Relaxed structures from a DFT study of the reaction Bi (adatom) + Sb (top layer) → Bi (top layer) + Sb (adatom) (incorporation of an adatom) on clean Si(001)-2×1, with its top layer of Sb

They can include metastable forms and reference structures, such as a clean host or a free molecule. Learned potentials proposed many of the starting structures, and made any amorphous part.

A slab (BiH32Sb16Si96, net moment 1 μB), relaxed in r2SCAN+rVV10 with the first 64 atoms held:
145
Lattice="15.3748 0 0 0 15.3748 0 0 0 25" pbc="T T F"
H 1.922 0.789 6
H 5.766 0.789 6
H 9.609 0.789 6
H 13.453 0.789 6
H 1.922 3.055 6
H 5.766 3.055 6
H 9.609 3.055 6
H 13.453 3.055 6
H 1.922 4.633 6
H 5.766 4.633 6
H 9.609 4.633 6
H 13.453 4.633 6
H 1.922 6.899 6
H 5.766 6.899 6
H 9.609 6.899 6
H 13.453 6.899 6
H 1.922 8.476 6
H 5.766 8.476 6
H 9.609 8.476 6
H 13.453 8.476 6
H 1.922 10.742 6
H 5.766 10.742 6
H 9.609 10.742 6
H 13.453 10.742 6
H 1.922 12.32 6
H 5.766 12.32 6
H 9.609 12.32 6
H 13.453 12.32 6
H 1.922 14.586 6
H 5.766 14.586 6
H 9.609 14.586 6
H 13.453 14.586 6
Si 1.922 1.922 6.968
Si 5.766 1.922 6.968
Si 9.609 1.922 6.968
Si 13.453 1.922 6.968
Si 1.922 5.766 6.968
Si 5.766 5.766 6.968
Si 9.609 5.766 6.968
Si 13.453 5.766 6.968
Si 1.922 9.609 6.968
Si 5.766 9.609 6.968
Si 9.609 9.609 6.968
Si 13.453 9.609 6.968
Si 1.922 13.453 6.968
Si 5.766 13.453 6.968
Si 9.609 13.453 6.968
Si 13.453 13.453 6.968
Si 0 1.922 8.327
Si 3.844 1.922 8.327
Si 7.687 1.922 8.327
Si 11.531 1.922 8.327
Si 0 5.766 8.327
Si 3.844 5.766 8.327
Si 7.687 5.766 8.327
Si 11.531 5.766 8.327
Si 0 9.609 8.327
Si 3.844 9.609 8.327
Si 7.687 9.609 8.327
Si 11.531 9.609 8.327
Si 0 13.453 8.327
Si 3.844 13.453 8.327
Si 7.687 13.453 8.327
Si 11.531 13.453 8.327
Si 3.852 0.005 9.673
Si 7.677 0.004 9.673
Si 3.873 3.843 9.686
Si 7.66 3.844 9.687
Si 11.559 3.844 9.686
Si 15.347 3.843 9.684
Si 3.854 7.683 9.675
Si 7.678 7.683 9.675
Si 11.542 7.691 9.695
Si 15.361 7.691 9.692
Si 3.872 11.531 9.681
Si 7.66 11.531 9.683
Si 11.554 11.531 9.684
Si 15.352 11.532 9.682
Si 11.544 15.371 9.692
Si 15.361 15.371 9.692
Si 5.764 0.046 11.045
Si 1.923 3.844 10.972
Si 9.61 3.848 10.978
Si 5.766 7.641 11.048
Si 1.931 7.716 11.01
Si 9.597 7.717 11.015
Si 1.925 11.531 10.975
Si 9.607 11.527 10.98
Si 1.931 15.346 11.01
Si 9.599 15.345 11.009
Si 13.453 0.013 11.097
Si 5.765 3.842 11.119
Si 13.454 3.842 11.115
Si 13.453 7.674 11.097
Si 5.765 11.532 11.103
Si 13.454 11.532 11.098
Si 1.924 1.919 12.297
Si 9.608 1.918 12.296
Si 1.923 5.769 12.296
Si 9.607 5.773 12.308
Si 5.766 9.537 12.41
Si 1.943 9.654 12.354
Si 9.588 9.651 12.366
Si 1.942 13.409 12.354
Si 9.587 13.408 12.355
Si 5.763 13.529 12.409
Si 5.764 1.918 12.507
Si 13.453 1.921 12.515
Si 5.766 5.765 12.507
Si 13.455 5.762 12.513
Si 13.455 9.595 12.47
Si 13.452 13.47 12.473
Si 0.109 1.92 13.749
Si 3.738 1.913 13.748
Si 7.793 1.903 13.745
Si 11.422 1.919 13.749
Si 0.109 5.768 13.749
Si 3.739 5.773 13.745
Si 0.068 9.6 13.743
Si 3.837 9.617 13.74
Si 7.688 9.63 13.747
Si 11.472 9.598 13.746
Si 3.835 13.45 13.742
Si 0.067 13.463 13.743
Si 7.692 13.454 13.741
Si 11.462 13.462 13.744
Si 7.787 5.762 13.754
Si 11.43 5.769 13.753
Sb 0.455 3.844 15.431
Sb 3.406 3.844 15.427
Sb 8.124 3.828 15.423
Sb 11.075 3.842 15.431
Sb 0.448 7.693 15.434
Sb 3.402 7.705 15.423
Sb 11.173 7.692 15.443
Sb 0.435 11.531 15.394
Sb 4.269 11.534 15.419
Sb 7.244 11.546 15.418
Sb 11.095 11.53 15.394
Sb 0.445 15.369 15.433
Sb 3.397 15.358 15.428
Sb 8.134 15.355 15.429
Sb 11.085 15.368 15.434
Bi 8.143 7.709 15.543
Sb 13.452 11.539 16.964

A slab (BiH32Sb16Si96, net moment 1 μB), relaxed in r2SCAN+rVV10 with the first 64 atoms held:
145
Lattice="15.3748 0 0 0 15.3748 0 0 0 25" pbc="T T F"
H 1.922 0.789 6
H 5.766 0.789 6
H 9.609 0.789 6
H 13.453 0.789 6
H 1.922 3.055 6
H 5.766 3.055 6
H 9.609 3.055 6
H 13.453 3.055 6
H 1.922 4.633 6
H 5.766 4.633 6
H 9.609 4.633 6
H 13.453 4.633 6
H 1.922 6.899 6
H 5.766 6.899 6
H 9.609 6.899 6
H 13.453 6.899 6
H 1.922 8.476 6
H 5.766 8.476 6
H 9.609 8.476 6
H 13.453 8.476 6
H 1.922 10.742 6
H 5.766 10.742 6
H 9.609 10.742 6
H 13.453 10.742 6
H 1.922 12.32 6
H 5.766 12.32 6
H 9.609 12.32 6
H 13.453 12.32 6
H 1.922 14.586 6
H 5.766 14.586 6
H 9.609 14.586 6
H 13.453 14.586 6
Si 1.922 1.922 6.968
Si 5.766 1.922 6.968
Si 9.609 1.922 6.968
Si 13.453 1.922 6.968
Si 1.922 5.766 6.968
Si 5.766 5.766 6.968
Si 9.609 5.766 6.968
Si 13.453 5.766 6.968
Si 1.922 9.609 6.968
Si 5.766 9.609 6.968
Si 9.609 9.609 6.968
Si 13.453 9.609 6.968
Si 1.922 13.453 6.968
Si 5.766 13.453 6.968
Si 9.609 13.453 6.968
Si 13.453 13.453 6.968
Si 0 1.922 8.327
Si 3.844 1.922 8.327
Si 7.687 1.922 8.327
Si 11.531 1.922 8.327
Si 0 5.766 8.327
Si 3.844 5.766 8.327
Si 7.687 5.766 8.327
Si 11.531 5.766 8.327
Si 0 9.609 8.327
Si 3.844 9.609 8.327
Si 7.687 9.609 8.327
Si 11.531 9.609 8.327
Si 0 13.453 8.327
Si 3.844 13.453 8.327
Si 7.687 13.453 8.327
Si 11.531 13.453 8.327
Si 3.872 0 9.685
Si 7.659 0 9.685
Si 11.562 0 9.685
Si 15.346 0 9.686
Si 3.857 3.848 9.693
Si 7.674 3.848 9.693
Si 11.54 3.839 9.674
Si 15.365 3.839 9.673
Si 3.868 7.687 9.685
Si 7.663 7.687 9.684
Si 11.557 7.687 9.683
Si 15.346 7.687 9.682
Si 3.857 11.527 9.693
Si 7.674 11.527 9.693
Si 11.54 11.535 9.674
Si 15.365 11.536 9.673
Si 1.922 0 10.973
Si 9.612 0 10.969
Si 13.453 3.797 11.046
Si 1.911 3.871 11.009
Si 9.619 3.873 11.011
Si 1.919 7.687 10.976
Si 9.61 7.687 10.979
Si 1.911 11.503 11.009
Si 9.619 11.501 11.011
Si 13.453 11.578 11.046
Si 5.765 0 11.117
Si 13.454 0 11.12
Si 5.765 3.832 11.099
Si 5.766 7.687 11.105
Si 13.452 7.687 11.104
Si 5.766 11.543 11.099
Si 1.92 1.925 12.297
Si 9.613 1.924 12.294
Si 1.921 13.45 12.297
Si 9.613 13.451 12.294
Si 13.452 5.69 12.409
Si 1.898 5.808 12.353
Si 9.625 5.809 12.358
Si 1.899 9.567 12.353
Si 9.624 9.565 12.359
Si 13.452 9.684 12.409
Si 5.765 1.921 12.515
Si 13.454 1.924 12.508
Si 5.767 5.749 12.48
Si 5.767 9.626 12.48
Si 5.766 13.453 12.515
Si 13.454 13.451 12.508
Si 0.107 1.931 13.748
Si 3.735 1.924 13.75
Si 7.799 1.915 13.745
Si 11.426 1.929 13.746
Si 0.005 5.77 13.743
Si 3.772 5.754 13.743
Si 11.523 5.767 13.738
Si 0.005 9.605 13.743
Si 3.773 9.621 13.743
Si 11.522 9.607 13.738
Si 0.106 13.444 13.748
Si 11.426 13.445 13.746
Si 3.735 13.451 13.75
Si 7.799 13.46 13.744
Si 7.755 5.748 13.753
Si 7.754 9.627 13.753
Sb 0.438 0 15.428
Sb 3.389 0 15.432
Sb 8.143 0 15.431
Sb 11.094 0 15.427
Sb 3.396 3.849 15.435
Sb 8.135 3.834 15.429
Sb 0.445 3.861 15.429
Sb 11.087 3.859 15.426
Sb 3.364 7.688 15.379
Sb 11.962 7.687 15.409
Sb 14.942 7.687 15.421
Sb 0.445 11.514 15.429
Sb 3.396 11.526 15.435
Sb 8.135 11.541 15.429
Sb 11.087 11.516 15.426
Bi 8.153 7.687 15.524
Sb 5.647 7.664 17.036

A slab (BiH32Sb16Si96, net moment 1 μB), relaxed in r2SCAN+rVV10 with the first 64 atoms held:
145
Lattice="15.3748 0 0 0 15.3748 0 0 0 25" pbc="T T F"
H 1.922 0.789 6
H 5.766 0.789 6
H 9.609 0.789 6
H 13.453 0.789 6
H 1.922 3.055 6
H 5.766 3.055 6
H 9.609 3.055 6
H 13.453 3.055 6
H 1.922 4.633 6
H 5.766 4.633 6
H 9.609 4.633 6
H 13.453 4.633 6
H 1.922 6.899 6
H 5.766 6.899 6
H 9.609 6.899 6
H 13.453 6.899 6
H 1.922 8.476 6
H 5.766 8.476 6
H 9.609 8.476 6
H 13.453 8.476 6
H 1.922 10.742 6
H 5.766 10.742 6
H 9.609 10.742 6
H 13.453 10.742 6
H 1.922 12.32 6
H 5.766 12.32 6
H 9.609 12.32 6
H 13.453 12.32 6
H 1.922 14.586 6
H 5.766 14.586 6
H 9.609 14.586 6
H 13.453 14.586 6
Si 1.922 1.922 6.968
Si 5.766 1.922 6.968
Si 9.609 1.922 6.968
Si 13.453 1.922 6.968
Si 1.922 5.766 6.968
Si 5.766 5.766 6.968
Si 9.609 5.766 6.968
Si 13.453 5.766 6.968
Si 1.922 9.609 6.968
Si 5.766 9.609 6.968
Si 9.609 9.609 6.968
Si 13.453 9.609 6.968
Si 1.922 13.453 6.968
Si 5.766 13.453 6.968
Si 9.609 13.453 6.968
Si 13.453 13.453 6.968
Si 0 1.922 8.327
Si 3.844 1.922 8.327
Si 7.687 1.922 8.327
Si 11.531 1.922 8.327
Si 0 5.766 8.327
Si 3.844 5.766 8.327
Si 7.687 5.766 8.327
Si 11.531 5.766 8.327
Si 0 9.609 8.327
Si 3.844 9.609 8.327
Si 7.687 9.609 8.327
Si 11.531 9.609 8.327
Si 0 13.453 8.327
Si 3.844 13.453 8.327
Si 7.687 13.453 8.327
Si 11.531 13.453 8.327
Si 3.874 0 9.685
Si 7.661 0 9.686
Si 11.56 0 9.685
Si 15.346 0 9.685
Si 3.864 3.839 9.674
Si 7.672 3.847 9.692
Si 11.545 3.847 9.693
Si 15.353 3.839 9.674
Si 3.871 7.687 9.682
Si 7.657 7.688 9.685
Si 11.561 7.688 9.686
Si 15.348 7.687 9.681
Si 3.864 11.536 9.673
Si 7.673 11.527 9.693
Si 11.545 11.527 9.693
Si 15.355 11.537 9.672
Si 1.922 0.001 10.969
Si 1.921 3.844 10.968
Si 9.608 3.876 11.02
Si 1.922 7.687 10.968
Si 9.608 7.688 10.972
Si 1.921 11.532 10.968
Si 9.609 11.491 11.024
Si 9.611 15.373 10.974
Si 5.767 0.001 11.118
Si 13.452 0.001 11.119
Si 5.757 3.827 11.089
Si 13.461 3.826 11.088
Si 5.762 7.688 11.113
Si 13.457 7.688 11.111
Si 5.756 11.551 11.085
Si 13.463 11.552 11.084
Si 1.922 1.923 12.289
Si 9.611 1.924 12.301
Si 1.92 5.766 12.29
Si 1.92 9.61 12.289
Si 9.612 13.446 12.301
Si 1.923 13.453 12.289
Si 9.605 5.82 12.36
Si 9.607 9.547 12.372
Si 5.766 1.923 12.513
Si 13.454 1.924 12.514
Si 5.752 5.735 12.477
Si 13.468 5.735 12.475
Si 5.747 9.644 12.471
Si 13.475 9.645 12.466
Si 5.765 13.452 12.512
Si 13.455 13.452 12.513
Si 0.111 1.924 13.744
Si 3.735 1.924 13.743
Si 7.796 1.921 13.75
Si 0.102 5.764 13.736
Si 3.739 5.762 13.731
Si 0.104 9.613 13.735
Si 3.739 9.614 13.731
Si 11.498 9.609 13.749
Si 0.111 13.452 13.743
Si 3.735 13.452 13.743
Si 7.795 13.45 13.75
Si 11.425 1.928 13.753
Si 7.735 5.754 13.756
Si 11.482 5.76 13.75
Si 7.723 9.617 13.756
Si 11.426 13.443 13.753
Sb 0.446 0 15.425
Sb 3.398 0 15.425
Sb 0.448 3.848 15.426
Sb 3.399 3.849 15.424
Sb 8.14 3.843 15.435
Sb 11.081 3.854 15.442
Sb 0.421 7.689 15.419
Sb 3.406 7.688 15.408
Sb 11.981 7.682 15.383
Sb 0.448 11.528 15.425
Sb 3.399 11.527 15.423
Sb 8.142 11.527 15.437
Sb 11.081 11.513 15.444
Sb 8.134 15.373 15.432
Sb 11.086 15.372 15.433
Bi 7.224 7.682 15.515
Sb 9.711 7.998 17.033
